Relaxed point defects in Ba3ZnO4 (Cmm2)

Each is one defect in a periodic cell, named by the atoms that it adds and removes. Nearby atoms may have rearranged, and its site needn't be the most stable one. Unless it was free, the lattice is the bulk crystal's, which may come from another functional.

One interstitial O atom (Ba18O25Zn6), relaxed in r2SCAN with the lattice free:
49
Lattice="-8.225 -0.0001 3.8925 4.1081 -9.3156 3.8828 4.1081 9.3156 3.883" pbc="T T T"
O 2.122 -4.606 2.005
O 2.122 4.606 2.005
O -4.093 -2.048 3.669
O -6.222 0 3.711
O -4.093 2.048 3.669
O -1.933 0 3.777
Ba 4.129 -4.66 3.917
Ba 0 -4.623 3.898
O -0.015 -2.008 3.913
Zn -8.213 0 3.891
Zn -4.133 0 3.915
Zn -0.011 0 3.897
O -0.015 2.008 3.913
Ba 0 4.623 3.898
Ba 4.129 4.66 3.918
O 4.142 -7.334 3.97
O 1.905 0 3.994
O 4.142 7.333 3.97
O 4.118 -2.011 4.161
O 4.118 2.011 4.161
Ba 2.059 -7.359 5.822
Ba -2.045 -7.343 5.838
O 2.049 -4.653 5.845
O -2.122 -4.602 5.826
Ba 2.052 -1.955 5.844
Ba -6.064 -1.862 5.839
Ba -2.163 -1.864 5.842
O -4.108 0 5.848
Ba -6.064 1.862 5.839
Ba -2.163 1.864 5.842
Ba 2.052 1.955 5.845
O -2.122 4.602 5.826
O 2.049 4.653 5.846
Ba -2.045 7.343 5.838
Ba 2.059 7.359 5.822
Ba 6.169 -1.968 5.858
Ba 6.169 1.968 5.858
O 6.189 0 7.728
Ba -0.01 -4.651 7.769
O -0.012 -1.972 7.754
O 4.091 -1.932 7.789
Zn -4.094 0 7.778
Zn 0.008 0 7.81
O 1.992 0 7.802
Zn 4.119 0 7.778
O 4.091 1.931 7.789
O -0.012 1.972 7.754
Ba -0.01 4.651 7.769
O -1.934 0 7.943
